Relaxed surfaces of Ti3Pd19Mg2Au4 (C2/m)

Miller indices refer to the conventional cell with roughly a = 9.6 Å, b = 5.6 Å, c = 16.4 Å, beta = 101.3°. A slab's termination, or an adsorbate's site, needn't be the most stable one. Unless it was free, the lattice is the bulk crystal's, which may come from another functional.

A (001) slab (4 Au, 2 Mg, 19 Pd and 3 Ti atoms), relaxed in RPBE:
28
Lattice="5.671 0 0 2.826 4.9167 0 0 0 28.4764" pbc="T T F"
Au 4.251 0.821 7.324
Au 2.831 3.276 7.324
Pd 1.421 0.822 7.389
Pd 5.664 3.278 7.419
Mg 2.801 1.621 9.67
Pd 5.652 1.616 9.744
Pd 4.217 4.095 9.744
Pd 7.06 4.085 9.748
Ti 8.483 4.908 11.884
Pd 4.24 2.454 12.008
Pd 7.039 2.457 12.014
Pd 5.638 4.878 12.014
Pd 1.396 0.808 14.238
Pd 4.232 0.808 14.238
Pd 2.809 3.266 14.238
Ti 5.645 3.266 14.238
Pd 5.651 1.654 16.463
Pd 4.25 4.076 16.463
Pd 7.049 4.079 16.468
Ti 2.807 1.624 16.592
Pd 2.811 0 18.732
Pd 1.401 2.438 18.732
Pd 4.229 2.447 18.729
Mg 8.488 4.911 18.806
Pd 1.371 0.794 21.087
Pd 5.625 3.255 21.057
Au 4.212 0.794 21.152
Au 2.787 3.256 21.152

A (001) slab with H added as an adsorbate (12 Au, 1 H, 6 Mg, 57 Pd and 9 Ti atoms), relaxed in RPBE with the first 48 atoms held:
85
Lattice="8.4969 4.9167 0 -0.0191 9.8334 0 0 0 28.4764" pbc="T T F"
Pd 1.421 0.822 6.139
Au 2.831 3.276 6.074
Au 1.406 5.738 6.074
Pd 4.247 5.739 6.139
Au 7.077 5.738 6.074
Au -0.014 8.193 6.074
Au 5.657 8.193 6.074
Au 4.232 10.655 6.074
Pd 7.073 10.656 6.139
Pd -0.007 3.278 6.169
Pd 5.664 3.278 6.169
Pd 2.819 8.194 6.169
Mg 2.801 1.621 8.42
Mg 5.627 6.538 8.42
Mg 8.453 11.454 8.42
Pd 1.389 4.085 8.498
Pd 4.217 4.095 8.494
Pd 7.06 4.085 8.498
Pd 2.807 6.533 8.494
Pd 8.478 6.533 8.494
Pd 1.372 9.011 8.494
Pd 4.215 9.002 8.498
Pd 7.043 9.011 8.494
Pd 5.633 11.449 8.494
Ti 2.812 4.908 10.634
Ti 8.483 4.908 10.634
Ti 5.638 9.825 10.634
Pd 1.368 2.457 10.764
Pd 4.24 2.454 10.758
Pd 5.638 4.878 10.764
Pd 1.395 7.37 10.758
Pd 4.194 7.373 10.764
Pd 7.066 7.37 10.758
Pd 2.793 9.795 10.764
Pd 8.464 9.795 10.764
Pd 7.02 12.29 10.764
Pd 1.396 0.808 12.988
Pd 2.809 3.266 12.988
Ti 5.645 3.266 12.988
Pd 1.387 5.725 12.988
Pd 4.222 5.725 12.988
Pd 7.058 5.725 12.988
Ti 2.799 8.183 12.988
Pd 5.635 8.183 12.988
Ti 8.47 8.183 12.988
Pd 4.212 10.641 12.988
Pd 7.048 10.641 12.988
Pd 8.461 13.1 12.988
Pd 1.364 4.079 15.215
Pd 4.237 4.076 15.215
Pd 7.037 4.078 15.224
Pd 2.795 6.572 15.212
Pd 8.467 6.57 15.209
Pd 1.394 8.993 15.211
Pd 4.191 8.999 15.212
Pd 7.062 8.99 15.21
Pd 5.627 11.489 15.214
Ti 2.795 1.624 15.345
Ti 5.622 6.539 15.344
Ti 8.458 11.448 15.333
Pd 1.381 2.444 17.485
Pd 4.198 2.444 17.477
Pd 5.608 4.919 17.489
Pd 1.356 7.362 17.473
Pd 4.202 7.357 17.48
Pd 7.032 7.361 17.474
Pd 2.77 9.833 17.481
Pd 8.435 9.838 17.476
Pd 7.024 12.279 17.489
Mg 2.788 4.913 17.554
Mg 8.468 4.913 17.551
Mg 5.623 9.828 17.551
Pd 1.349 0.79 19.828
Pd 2.757 8.164 19.801
Pd 8.427 8.166 19.799
Pd 6.998 10.617 19.831
Pd 5.598 13.063 19.839
Au 2.733 3.233 19.932
Au 1.328 5.712 19.895
Pd 4.167 5.723 19.87
Au 7.03 5.712 19.898
Au 5.594 8.167 19.894
Au 4.167 10.601 19.893
Au 8.425 13.085 19.896
H 4.357 4.149 20.656

A (001) slab with H added as an adsorbate (12 Au, 1 H, 6 Mg, 57 Pd and 9 Ti atoms), relaxed in RPBE with the first 48 atoms held:
85
Lattice="8.4969 4.9167 0 -0.0191 9.8334 0 0 0 28.4764" pbc="T T F"
Pd 1.421 0.822 6.139
Au 2.831 3.276 6.074
Au 1.406 5.738 6.074
Pd 4.247 5.739 6.139
Au 7.077 5.738 6.074
Au -0.014 8.193 6.074
Au 5.657 8.193 6.074
Au 4.232 10.655 6.074
Pd 7.073 10.656 6.139
Pd -0.007 3.278 6.169
Pd 5.664 3.278 6.169
Pd 2.819 8.194 6.169
Mg 2.801 1.621 8.42
Mg 5.627 6.538 8.42
Mg 8.453 11.454 8.42
Pd 1.389 4.085 8.498
Pd 4.217 4.095 8.494
Pd 7.06 4.085 8.498
Pd 2.807 6.533 8.494
Pd 8.478 6.533 8.494
Pd 1.372 9.011 8.494
Pd 4.215 9.002 8.498
Pd 7.043 9.011 8.494
Pd 5.633 11.449 8.494
Ti 2.812 4.908 10.634
Ti 8.483 4.908 10.634
Ti 5.638 9.825 10.634
Pd 1.368 2.457 10.764
Pd 4.24 2.454 10.758
Pd 5.638 4.878 10.764
Pd 1.395 7.37 10.758
Pd 4.194 7.373 10.764
Pd 7.066 7.37 10.758
Pd 2.793 9.795 10.764
Pd 8.464 9.795 10.764
Pd 7.02 12.29 10.764
Pd 1.396 0.808 12.988
Pd 2.809 3.266 12.988
Ti 5.645 3.266 12.988
Pd 1.387 5.725 12.988
Pd 4.222 5.725 12.988
Pd 7.058 5.725 12.988
Ti 2.799 8.183 12.988
Pd 5.635 8.183 12.988
Ti 8.47 8.183 12.988
Pd 4.212 10.641 12.988
Pd 7.048 10.641 12.988
Pd 8.461 13.1 12.988
Pd 1.373 4.08 15.224
Pd 4.246 4.076 15.211
Pd 7.044 4.081 15.213
Pd 2.802 6.571 15.21
Pd 8.476 6.572 15.213
Pd 1.4 8.991 15.211
Pd 4.198 8.997 15.214
Pd 7.07 8.991 15.216
Pd 5.63 11.488 15.211
Ti 5.629 6.538 15.341
Ti 2.79 11.451 15.337
Ti 8.457 11.457 15.348
Pd 1.399 2.442 17.48
Pd 4.225 2.446 17.473
Pd 5.634 4.918 17.479
Pd 1.381 7.362 17.48
Pd 4.224 7.357 17.475
Pd 7.048 7.365 17.48
Pd 2.782 9.836 17.477
Mg 5.634 9.827 17.547
Pd 8.454 9.84 17.49
Pd 7.046 12.275 17.481
Mg 2.813 4.915 17.552
Mg 8.483 4.915 17.55
Pd 5.618 3.252 19.802
Pd 4.188 5.713 19.823
Pd 8.459 8.146 19.837
Pd 2.776 8.169 19.8
Pd 1.346 10.621 19.83
Au 2.799 3.249 19.892
Au 1.389 5.729 19.938
Au 7.026 5.702 19.896
Au 5.597 8.168 19.895
Au 4.185 10.626 19.888
Pd 7.007 10.652 19.887
Au 8.438 13.105 19.898
H 8.219 9.642 20.665

A (001) slab with H added as an adsorbate (12 Au, 1 H, 6 Mg, 57 Pd and 9 Ti atoms), relaxed in RPBE with the first 48 atoms held:
85
Lattice="8.4969 4.9167 0 -0.0191 9.8334 0 0 0 28.4764" pbc="T T F"
Pd 1.421 0.822 6.139
Au 2.831 3.276 6.074
Au 1.406 5.738 6.074
Pd 4.247 5.739 6.139
Au 7.077 5.738 6.074
Au -0.014 8.193 6.074
Au 5.657 8.193 6.074
Au 4.232 10.655 6.074
Pd 7.073 10.656 6.139
Pd -0.007 3.278 6.169
Pd 5.664 3.278 6.169
Pd 2.819 8.194 6.169
Mg 2.801 1.621 8.42
Mg 5.627 6.538 8.42
Mg 8.453 11.454 8.42
Pd 1.389 4.085 8.498
Pd 4.217 4.095 8.494
Pd 7.06 4.085 8.498
Pd 2.807 6.533 8.494
Pd 8.478 6.533 8.494
Pd 1.372 9.011 8.494
Pd 4.215 9.002 8.498
Pd 7.043 9.011 8.494
Pd 5.633 11.449 8.494
Ti 2.812 4.908 10.634
Ti 8.483 4.908 10.634
Ti 5.638 9.825 10.634
Pd 1.368 2.457 10.764
Pd 4.24 2.454 10.758
Pd 5.638 4.878 10.764
Pd 1.395 7.37 10.758
Pd 4.194 7.373 10.764
Pd 7.066 7.37 10.758
Pd 2.793 9.795 10.764
Pd 8.464 9.795 10.764
Pd 7.02 12.29 10.764
Pd 1.396 0.808 12.988
Pd 2.809 3.266 12.988
Ti 5.645 3.266 12.988
Pd 1.387 5.725 12.988
Pd 4.222 5.725 12.988
Pd 7.058 5.725 12.988
Ti 2.799 8.183 12.988
Pd 5.635 8.183 12.988
Ti 8.47 8.183 12.988
Pd 4.212 10.641 12.988
Pd 7.048 10.641 12.988
Pd 8.461 13.1 12.988
Pd 1.374 4.08 15.216
Pd 4.25 4.075 15.223
Pd 7.046 4.077 15.233
Pd 2.801 6.571 15.212
Pd 8.478 6.57 15.21
Pd 1.405 8.993 15.21
Pd 4.203 8.991 15.216
Pd 7.074 8.988 15.212
Pd 5.632 11.487 15.223
Ti 2.795 1.617 15.325
Ti 5.632 6.551 15.325
Ti 8.467 11.452 15.325
Pd 1.406 2.439 17.477
Pd 4.213 2.438 17.487
Pd 5.632 4.93 17.5
Pd 4.226 7.345 17.48
Pd 1.374 7.366 17.477
Pd 7.052 7.354 17.477
Pd 2.796 9.837 17.477
Pd 8.454 9.837 17.48
Pd 7.061 12.259 17.5
Mg 2.809 4.914 17.556
Mg 8.49 4.913 17.556
Mg 5.641 9.82 17.556
Pd 1.372 0.794 19.82
Pd 5.626 3.255 19.823
Pd 4.195 5.71 19.833
Pd 2.779 8.171 19.8
Pd 8.45 8.171 19.8
Pd 7.022 10.625 19.833
Au 2.777 3.254 19.901
Au 1.364 5.71 19.892
Au 7.042 5.719 19.906
Au 5.611 8.17 19.892
Au 4.186 10.619 19.901
Au 8.449 13.089 19.906
H 5.583 3.231 21.368

A (001) slab with OH added as an adsorbate (12 Au, 1 H, 6 Mg, 1 O, 57 Pd and 9 Ti atoms), relaxed in RPBE with the first 48 atoms held:
86
Lattice="8.4969 4.9167 0 -0.0191 9.8334 0 0 0 28.4764" pbc="T T F"
Pd 1.421 0.822 6.139
Au 2.831 3.276 6.074
Au 1.406 5.738 6.074
Pd 4.247 5.739 6.139
Au 7.077 5.738 6.074
Au -0.014 8.193 6.074
Au 5.657 8.193 6.074
Au 4.232 10.655 6.074
Pd 7.073 10.656 6.139
Pd -0.007 3.278 6.169
Pd 5.664 3.278 6.169
Pd 2.819 8.194 6.169
Mg 2.801 1.621 8.42
Mg 5.627 6.538 8.42
Mg 8.453 11.454 8.42
Pd 1.389 4.085 8.498
Pd 4.217 4.095 8.494
Pd 7.06 4.085 8.498
Pd 2.807 6.533 8.494
Pd 8.478 6.533 8.494
Pd 1.372 9.011 8.494
Pd 4.215 9.002 8.498
Pd 7.043 9.011 8.494
Pd 5.633 11.449 8.494
Ti 2.812 4.908 10.634
Ti 8.483 4.908 10.634
Ti 5.638 9.825 10.634
Pd 1.368 2.457 10.764
Pd 4.24 2.454 10.758
Pd 5.638 4.878 10.764
Pd 1.395 7.37 10.758
Pd 4.194 7.373 10.764
Pd 7.066 7.37 10.758
Pd 2.793 9.795 10.764
Pd 8.464 9.795 10.764
Pd 7.02 12.29 10.764
Pd 1.396 0.808 12.988
Pd 2.809 3.266 12.988
Ti 5.645 3.266 12.988
Pd 1.387 5.725 12.988
Pd 4.222 5.725 12.988
Pd 7.058 5.725 12.988
Ti 2.799 8.183 12.988
Pd 5.635 8.183 12.988
Ti 8.47 8.183 12.988
Pd 4.212 10.641 12.988
Pd 7.048 10.641 12.988
Pd 8.461 13.1 12.988
Pd 1.39 4.068 15.225
Pd 4.252 4.076 15.203
Pd 7.047 4.085 15.214
Pd 2.819 6.569 15.225
Pd 8.483 6.571 15.215
Pd 1.405 8.985 15.212
Pd 4.212 8.98 15.23
Pd 7.087 8.997 15.203
Pd 5.63 11.487 15.204
Ti 5.642 6.537 15.324
Ti 8.46 11.449 15.345
Ti 2.805 1.624 15.351
Pd 1.377 2.408 17.522
Pd 4.219 2.46 17.458
Pd 5.622 4.941 17.467
Pd 1.375 7.37 17.489
Pd 4.199 7.379 17.543
Pd 7.035 7.372 17.462
Pd 2.774 9.847 17.486
Mg 5.649 9.826 17.531
Pd 8.473 9.832 17.475
Pd 7.048 12.271 17.456
Mg 2.814 4.914 17.555
Mg 8.482 4.923 17.554
Pd 5.621 3.28 19.784
Pd 4.209 5.722 19.84
Pd 8.469 8.173 19.809
Pd 7.048 10.618 19.819
Au 4.265 10.673 19.836
Au 8.384 13.073 19.833
Au 2.801 3.275 19.898
Au 1.376 5.711 19.89
Au 7.052 5.727 19.881
Pd 2.819 8.186 19.901
Au 5.649 8.178 19.907
Pd 1.399 10.626 19.908
O 1.961 9.261 21.579
H 2.702 9.686 22.046

A (001) slab with OH added as an adsorbate (12 Au, 1 H, 6 Mg, 1 O, 57 Pd and 9 Ti atoms), relaxed in RPBE with the first 48 atoms held:
86
Lattice="8.4969 4.9167 0 -0.0191 9.8334 0 0 0 28.4764" pbc="T T F"
Pd 1.421 0.822 6.139
Au 2.831 3.276 6.074
Au 1.406 5.738 6.074
Pd 4.247 5.739 6.139
Au 7.077 5.738 6.074
Au -0.014 8.193 6.074
Au 5.657 8.193 6.074
Au 4.232 10.655 6.074
Pd 7.073 10.656 6.139
Pd -0.007 3.278 6.169
Pd 5.664 3.278 6.169
Pd 2.819 8.194 6.169
Mg 2.801 1.621 8.42
Mg 5.627 6.538 8.42
Mg 8.453 11.454 8.42
Pd 1.389 4.085 8.498
Pd 4.217 4.095 8.494
Pd 7.06 4.085 8.498
Pd 2.807 6.533 8.494
Pd 8.478 6.533 8.494
Pd 1.372 9.011 8.494
Pd 4.215 9.002 8.498
Pd 7.043 9.011 8.494
Pd 5.633 11.449 8.494
Ti 2.812 4.908 10.634
Ti 8.483 4.908 10.634
Ti 5.638 9.825 10.634
Pd 1.368 2.457 10.764
Pd 4.24 2.454 10.758
Pd 5.638 4.878 10.764
Pd 1.395 7.37 10.758
Pd 4.194 7.373 10.764
Pd 7.066 7.37 10.758
Pd 2.793 9.795 10.764
Pd 8.464 9.795 10.764
Pd 7.02 12.29 10.764
Pd 1.396 0.808 12.988
Pd 2.809 3.266 12.988
Ti 5.645 3.266 12.988
Pd 1.387 5.725 12.988
Pd 4.222 5.725 12.988
Pd 7.058 5.725 12.988
Ti 2.799 8.183 12.988
Pd 5.635 8.183 12.988
Ti 8.47 8.183 12.988
Pd 4.212 10.641 12.988
Pd 7.048 10.641 12.988
Pd 8.461 13.1 12.988
Pd 1.384 4.072 15.222
Pd 4.25 4.07 15.204
Pd 2.808 6.568 15.209
Pd 8.485 6.567 15.219
Pd 1.405 8.988 15.21
Pd 4.207 8.996 15.215
Pd 7.081 8.992 15.207
Pd 5.645 11.487 15.219
Pd 7.033 13.911 15.219
Ti 2.807 1.632 15.361
Ti 5.629 6.542 15.35
Ti 8.449 11.457 15.363
Pd 1.385 2.41 17.528
Pd 4.224 2.45 17.473
Pd 5.627 4.92 17.466
Pd 1.371 7.365 17.476
Pd 4.22 7.365 17.47
Pd 7.049 7.369 17.468
Pd 2.779 9.845 17.479
Pd 8.464 9.834 17.477
Pd 7.065 12.294 17.515
Mg 2.812 4.91 17.551
Mg 5.643 9.839 17.552
Mg 8.469 14.738 17.579
Pd 5.591 3.269 19.804
Pd 4.177 5.719 19.825
Pd 2.807 8.163 19.776
Pd 8.429 8.195 19.813
Pd 7.015 10.636 19.831
Pd 1.356 0.81 19.902
Au 2.776 3.269 19.895
Au 1.356 5.715 19.888
Au 6.986 5.739 19.85
Au 5.604 8.195 19.896
Au 4.19 10.646 19.892
Au 8.405 13.082 19.945
O 0.808 9.574 21.694
H 1.611 9.142 22.039

A (001) slab with OH added as an adsorbate (12 Au, 1 H, 6 Mg, 1 O, 57 Pd and 9 Ti atoms), relaxed in RPBE with the first 48 atoms held:
86
Lattice="8.4969 4.9167 0 -0.0191 9.8334 0 0 0 28.4764" pbc="T T F"
Pd 1.421 0.822 6.139
Au 2.831 3.276 6.074
Au 1.406 5.738 6.074
Pd 4.247 5.739 6.139
Au 7.077 5.738 6.074
Au -0.014 8.193 6.074
Au 5.657 8.193 6.074
Au 4.232 10.655 6.074
Pd 7.073 10.656 6.139
Pd -0.007 3.278 6.169
Pd 5.664 3.278 6.169
Pd 2.819 8.194 6.169
Mg 2.801 1.621 8.42
Mg 5.627 6.538 8.42
Mg 8.453 11.454 8.42
Pd 1.389 4.085 8.498
Pd 4.217 4.095 8.494
Pd 7.06 4.085 8.498
Pd 2.807 6.533 8.494
Pd 8.478 6.533 8.494
Pd 1.372 9.011 8.494
Pd 4.215 9.002 8.498
Pd 7.043 9.011 8.494
Pd 5.633 11.449 8.494
Ti 2.812 4.908 10.634
Ti 8.483 4.908 10.634
Ti 5.638 9.825 10.634
Pd 1.368 2.457 10.764
Pd 4.24 2.454 10.758
Pd 5.638 4.878 10.764
Pd 1.395 7.37 10.758
Pd 4.194 7.373 10.764
Pd 7.066 7.37 10.758
Pd 2.793 9.795 10.764
Pd 8.464 9.795 10.764
Pd 7.02 12.29 10.764
Pd 1.396 0.808 12.988
Pd 2.809 3.266 12.988
Ti 5.645 3.266 12.988
Pd 1.387 5.725 12.988
Pd 4.222 5.725 12.988
Pd 7.058 5.725 12.988
Ti 2.799 8.183 12.988
Pd 5.635 8.183 12.988
Ti 8.47 8.183 12.988
Pd 4.212 10.641 12.988
Pd 7.048 10.641 12.988
Pd 8.461 13.1 12.988
Pd 1.383 4.078 15.218
Pd 4.25 4.075 15.21
Pd 7.05 4.079 15.214
Pd 2.811 6.571 15.21
Pd 8.479 6.571 15.216
Pd 1.406 8.993 15.216
Pd 4.205 9 15.218
Pd 7.079 8.996 15.21
Pd 5.631 11.488 15.21
Ti 2.807 1.624 15.364
Ti 5.627 6.542 15.358
Ti 8.456 11.452 15.358
Pd 1.387 2.407 17.507
Pd 4.226 2.445 17.475
Pd 5.637 4.919 17.475
Pd 1.386 7.359 17.475
Pd 4.225 7.368 17.48
Pd 7.052 7.368 17.475
Pd 2.759 9.837 17.507
Pd 8.474 9.825 17.48
Pd 7.054 12.27 17.475
Mg 2.818 4.912 17.55
Mg 8.482 4.908 17.56
Mg 5.644 9.829 17.55
Pd 5.636 3.262 19.796
Pd 4.207 5.723 19.831
Pd 2.802 8.174 19.819
Pd 8.464 8.189 19.819
Pd 7.039 10.629 19.831
Pd 1.415 0.819 19.926
Au 2.816 3.28 19.889
Au 1.379 5.721 19.898
Au 7.038 5.715 19.873
Au 5.628 8.178 19.898
Au 4.228 10.64 19.889
Au 8.443 13.087 19.873
O 1.118 0.647 21.927
H 1.882 1.089 22.342
